Relaxed structures from a DFT study of interstitial C next to interstitial O in SiC (P63mc); 4H polytype

They can include metastable forms, forms that only their symmetry keeps from distorting, and reference structures, such as a clean host or a free molecule. Many lattices were held, and may come from another functional. Learned potentials proposed many of the starting structures, and made any amorphous part.

A supercell with the defect (49 C, 1 O and 48 Si atoms, charge +1, net moment 1 μB), relaxed in r2SCAN:
98
Lattice="9.2337 5.3311 0 -9.2337 5.3311 0 0 5.3311 10.0772" pbc="T T T"
Si -9.216 5.324 0.002
Si -6.149 5.335 0.01
Si 3.072 5.335 0.011
Si 6.138 5.324 0.001
Si -4.634 7.99 0.027
Si -1.539 8.002 0.015
Si 1.557 7.99 0.027
C -1.539 2.568 1.757
C -3.082 5.323 1.845
C 0.003 5.323 1.846
C 1.556 2.67 1.869
C -6.146 5.313 1.902
C 3.068 5.313 1.902
C 6.145 5.276 1.864
C -4.626 7.961 1.908
C -1.539 7.969 1.906
C 1.549 7.962 1.908
C 4.599 8.001 1.868
C 0.012 10.607 1.865
Si -1.538 4.381 2.168
Si 0.061 1.706 2.395
Si 6.095 7.037 2.394
Si -4.6 4.433 2.525
Si 1.523 4.434 2.525
Si 4.601 4.407 2.519
Si -6.159 7.088 2.531
Si -3.077 7.087 2.53
Si 0.001 7.088 2.53
Si 3.083 7.088 2.532
Si -1.538 9.746 2.506
Si 1.556 9.738 2.52
O -1.538 3.907 3.757
C 6.059 6.966 4.264
C 0.097 12.297 4.264
C 1.501 4.442 4.426
C -6.177 7.098 4.423
C -3.095 7.12 4.429
C 0.019 7.121 4.429
C 3.1 7.098 4.424
C -4.648 9.739 4.411
C -1.538 9.747 4.401
C 1.571 9.739 4.412
C 4.656 9.774 4.427
Si 7.695 7.652 4.464
Si 3.075 5.327 5.045
Si -7.728 7.991 5.034
Si -4.65 7.993 5.045
Si -1.539 7.989 5.042
Si 1.572 7.993 5.046
Si 4.651 7.992 5.035
Si -3.105 10.596 5.01
Si 0.027 10.596 5.01
Si 3.08 10.658 5.046
C -1.539 4.576 5.066
Si -3.183 5.434 5.196
Si 0.106 5.435 5.196
C 7.693 8.657 5.855
C -4.635 8.024 6.931
C -1.54 8.008 6.925
C 1.556 8.024 6.931
C 4.642 8.015 6.926
C -6.157 10.685 6.931
C -3.073 10.696 6.895
C -0.006 10.696 6.896
C 3.078 10.685 6.932
C 1.512 13.345 6.925
C 0.058 5.393 7.047
C 6.097 10.725 7.047
C -1.539 13.485 7.198
Si -3.084 8.91 7.536
Si 0.004 8.91 7.536
Si -4.615 11.57 7.547
Si -1.54 11.601 7.549
Si 1.534 11.57 7.548
Si -1.54 6.242 7.59
Si 1.578 6.273 7.615
Si -6.17 8.911 7.554
Si 3.089 8.911 7.555
Si 4.577 11.604 7.615
Si 6.092 8.949 7.679
Si 0.062 14.28 7.68
C -1.539 6.183 9.446
C -6.167 8.899 9.449
C -3.081 8.891 9.425
C 0.002 8.891 9.425
C 3.088 8.899 9.45
C -4.624 11.559 9.44
C -1.54 11.564 9.437
C 1.545 11.56 9.441
C 1.559 6.242 9.491
C 6.119 8.887 9.53
C 4.595 11.573 9.489
C 0.035 14.218 9.53
Si -1.539 7.955 9.98
Si -3.091 10.676 10.027
Si 0.013 10.676 10.027
Si -4.632 8.019 10.062
Si 1.554 8.019 10.063

A supercell with the defect (49 C, 1 O and 48 Si atoms, charge +1, net moment 1 μB), relaxed in HSE06:
98
Lattice="9.2337 5.3311 0 -9.2337 5.3311 0 0 5.3311 10.0772" pbc="T T T"
Si -9.216 5.324 0
Si -6.149 5.335 0.01
Si 3.072 5.335 0.01
Si 6.138 5.324 0
Si -4.634 7.989 0.027
Si -1.539 8.002 0.015
Si 1.557 7.99 0.027
C -1.539 2.567 1.761
C -3.082 5.322 1.847
C 0.003 5.323 1.847
C 1.556 2.671 1.868
C -6.146 5.313 1.902
C 3.068 5.313 1.902
C 6.144 5.275 1.863
C -4.627 7.961 1.909
C -1.539 7.969 1.906
C 1.549 7.962 1.909
C 4.599 8.001 1.867
C 0.012 10.606 1.864
Si -1.539 4.378 2.171
Si 0.062 1.706 2.394
Si 6.094 7.037 2.393
Si -4.6 4.433 2.525
Si 1.524 4.434 2.525
Si 4.601 4.407 2.519
Si -6.159 7.088 2.532
Si -3.077 7.088 2.53
Si 0.001 7.088 2.53
Si 3.083 7.088 2.532
Si -1.538 9.746 2.506
Si 1.556 9.738 2.519
O -1.538 3.91 3.764
C 6.058 6.965 4.263
C 0.098 12.296 4.263
C 1.502 4.442 4.426
C -6.177 7.098 4.423
C -3.096 7.12 4.429
C 0.019 7.121 4.429
C 3.1 7.098 4.424
C -4.649 9.738 4.411
C -1.539 9.748 4.401
C 1.571 9.738 4.412
C 4.656 9.774 4.427
Si 7.695 7.65 4.465
Si 3.075 5.326 5.045
Si -7.729 7.991 5.034
Si -4.65 7.992 5.045
Si -1.539 7.989 5.042
Si 1.572 7.993 5.045
Si 4.651 7.991 5.034
Si -3.106 10.595 5.009
Si 0.027 10.595 5.01
Si 3.081 10.658 5.045
C -1.539 4.572 5.056
Si -3.183 5.434 5.197
Si 0.106 5.434 5.197
C 7.694 8.66 5.856
C -4.635 8.025 6.931
C -1.54 8.009 6.926
C 1.555 8.025 6.931
C 4.642 8.015 6.926
C -6.158 10.685 6.931
C -3.073 10.697 6.896
C -0.006 10.696 6.897
C 3.079 10.685 6.932
C 1.513 13.345 6.925
C 0.057 5.393 7.047
C 6.098 10.725 7.047
C -1.539 13.486 7.196
Si -3.084 8.911 7.536
Si 0.004 8.91 7.536
Si -4.615 11.57 7.547
Si -1.54 11.602 7.548
Si 1.534 11.57 7.548
Si -1.54 6.242 7.589
Si 1.578 6.273 7.615
Si -6.17 8.911 7.554
Si 3.089 8.911 7.554
Si 4.577 11.604 7.615
Si 6.092 8.95 7.679
Si 0.062 14.281 7.679
C -1.54 6.183 9.447
C -6.167 8.899 9.448
C -3.081 8.891 9.426
C 0.001 8.891 9.427
C 3.088 8.899 9.449
C -4.624 11.559 9.44
C -1.54 11.564 9.437
C 1.545 11.56 9.441
C 1.559 6.242 9.491
C 6.119 8.886 9.529
C 4.595 11.573 9.489
C 0.035 14.217 9.53
Si -1.539 7.955 9.981
Si -3.091 10.676 10.027
Si 0.012 10.677 10.028
Si -4.632 8.019 10.061
Si 1.554 8.019 10.062

A supercell with the defect (49 C, 1 O and 48 Si atoms, charge +1, net moment 1 μB), relaxed in PBEsol:
98
Lattice="9.2337 5.3311 0 -9.2337 5.3311 0 0 5.3311 10.0772" pbc="T T T"
Si -9.215 5.325 0
Si -6.149 5.335 0.011
Si 3.072 5.336 0.011
Si 6.138 5.325 0
Si -4.636 7.989 0.027
Si -1.538 8.003 0.013
Si 1.559 7.989 0.027
C -1.538 2.566 1.763
C -3.086 5.326 1.844
C 0.007 5.327 1.845
C 1.557 2.673 1.869
C -6.146 5.313 1.903
C 3.069 5.314 1.902
C 6.145 5.274 1.864
C -4.627 7.961 1.909
C -1.539 7.97 1.906
C 1.55 7.962 1.909
C 4.598 8.004 1.868
C 0.011 10.605 1.865
Si -1.538 4.385 2.159
Si 0.062 1.708 2.393
Si 6.095 7.039 2.392
Si -4.6 4.435 2.526
Si 1.524 4.436 2.526
Si 4.601 4.407 2.519
Si -6.16 7.088 2.533
Si -3.077 7.09 2.529
Si 0.002 7.09 2.529
Si 3.084 7.088 2.533
Si -1.538 9.747 2.507
Si 1.556 9.738 2.52
O -1.538 3.908 3.761
C 6.049 6.962 4.265
C 0.108 12.292 4.265
C 1.501 4.442 4.425
C -6.178 7.098 4.424
C -3.095 7.122 4.427
C 0.019 7.123 4.427
C 3.101 7.097 4.425
C -4.651 9.737 4.411
C -1.539 9.75 4.401
C 1.574 9.737 4.412
C 4.656 9.774 4.426
Si 7.696 7.636 4.466
Si 3.073 5.326 5.045
Si -7.728 7.993 5.035
Si -4.651 7.991 5.045
Si -1.539 7.99 5.042
Si 1.574 7.991 5.046
Si 4.651 7.993 5.037
Si -3.108 10.591 5.012
Si 0.029 10.591 5.013
Si 3.082 10.658 5.045
C -1.54 4.566 5.063
Si -3.187 5.437 5.196
Si 0.109 5.437 5.196
C 7.694 8.662 5.86
C -4.635 8.024 6.931
C -1.54 8.007 6.926
C 1.555 8.025 6.931
C 4.641 8.014 6.925
C -6.159 10.684 6.931
C -3.074 10.695 6.896
C -0.006 10.695 6.897
C 3.079 10.685 6.932
C 1.513 13.344 6.924
C 0.057 5.392 7.049
C 6.098 10.724 7.048
C -1.54 13.478 7.194
Si -3.084 8.91 7.535
Si 0.003 8.909 7.536
Si -4.616 11.57 7.547
Si -1.54 11.6 7.547
Si 1.534 11.57 7.547
Si -1.54 6.241 7.587
Si 1.579 6.275 7.616
Si -6.171 8.911 7.553
Si 3.09 8.912 7.554
Si 4.575 11.606 7.616
Si 6.087 8.95 7.678
Si 0.065 14.279 7.678
C -1.539 6.181 9.447
C -6.167 8.9 9.447
C -3.08 8.891 9.427
C 0.001 8.891 9.427
C 3.089 8.9 9.448
C -4.626 11.56 9.438
C -1.54 11.565 9.436
C 1.547 11.56 9.439
C 1.559 6.243 9.493
C 6.119 8.886 9.531
C 4.596 11.575 9.491
C 0.036 14.217 9.53
Si -1.539 7.955 9.979
Si -3.091 10.678 10.025
Si 0.013 10.678 10.026
Si -4.631 8.021 10.062
Si 1.554 8.021 10.063

A supercell with the defect (49 C, 1 O and 48 Si atoms, charge +1, net moment 1 μB), relaxed in RPBE:
98
Lattice="9.2337 5.3311 0 -9.2337 5.3311 0 0 5.3311 10.0772" pbc="T T T"
Si -9.215 5.325 0
Si -6.149 5.335 0.011
Si 3.072 5.336 0.011
Si 6.138 5.325 0
Si -4.636 7.989 0.027
Si -1.539 8.002 0.014
Si 1.559 7.989 0.027
C -1.538 2.564 1.759
C -3.086 5.327 1.843
C 0.008 5.327 1.843
C 1.557 2.674 1.869
C -6.146 5.313 1.903
C 3.068 5.314 1.902
C 6.145 5.273 1.864
C -4.628 7.961 1.909
C -1.539 7.969 1.906
C 1.55 7.962 1.909
C 4.598 8.004 1.868
C 0.011 10.604 1.865
Si -1.539 4.385 2.153
Si 0.062 1.707 2.393
Si 6.095 7.038 2.392
Si -4.6 4.435 2.525
Si 1.524 4.436 2.526
Si 4.601 4.407 2.52
Si -6.16 7.088 2.533
Si -3.078 7.089 2.529
Si 0.002 7.089 2.529
Si 3.084 7.088 2.533
Si -1.538 9.746 2.507
Si 1.556 9.738 2.52
O -1.538 3.912 3.756
C 6.049 6.962 4.265
C 0.108 12.292 4.265
C 1.501 4.443 4.425
C -6.178 7.098 4.423
C -3.095 7.121 4.426
C 0.019 7.122 4.426
C 3.1 7.098 4.425
C -4.651 9.737 4.411
C -1.539 9.749 4.401
C 1.573 9.737 4.412
C 4.656 9.774 4.426
Si 7.695 7.638 4.463
Si 3.073 5.326 5.044
Si -7.727 7.993 5.035
Si -4.65 7.991 5.045
Si -1.539 7.989 5.041
Si 1.573 7.991 5.045
Si 4.65 7.993 5.036
Si -3.107 10.592 5.011
Si 0.029 10.592 5.012
Si 3.082 10.658 5.045
C -1.54 4.576 5.07
Si -3.189 5.437 5.198
Si 0.111 5.437 5.198
C 7.694 8.658 5.86
C -4.635 8.025 6.931
C -1.54 8.008 6.926
C 1.556 8.025 6.931
C 4.641 8.014 6.925
C -6.158 10.685 6.931
C -3.073 10.695 6.896
C -0.006 10.695 6.897
C 3.079 10.685 6.932
C 1.513 13.345 6.924
C 0.059 5.393 7.051
C 6.096 10.725 7.051
C -1.54 13.476 7.201
Si -3.084 8.91 7.535
Si 0.004 8.91 7.535
Si -4.615 11.57 7.547
Si -1.54 11.598 7.549
Si 1.534 11.57 7.547
Si -1.54 6.241 7.588
Si 1.581 6.275 7.617
Si -6.171 8.911 7.553
Si 3.09 8.912 7.554
Si 4.574 11.606 7.617
Si 6.088 8.949 7.679
Si 0.065 14.279 7.679
C -1.539 6.18 9.447
C -6.167 8.9 9.447
C -3.081 8.891 9.425
C 0.002 8.891 9.426
C 3.088 8.9 9.448
C -4.626 11.56 9.438
C -1.54 11.563 9.437
C 1.547 11.56 9.439
C 1.559 6.243 9.493
C 6.119 8.885 9.532
C 4.595 11.575 9.492
C 0.036 14.216 9.532
Si -1.539 7.955 9.977
Si -3.092 10.677 10.024
Si 0.014 10.678 10.025
Si -4.631 8.021 10.062
Si 1.554 8.021 10.063
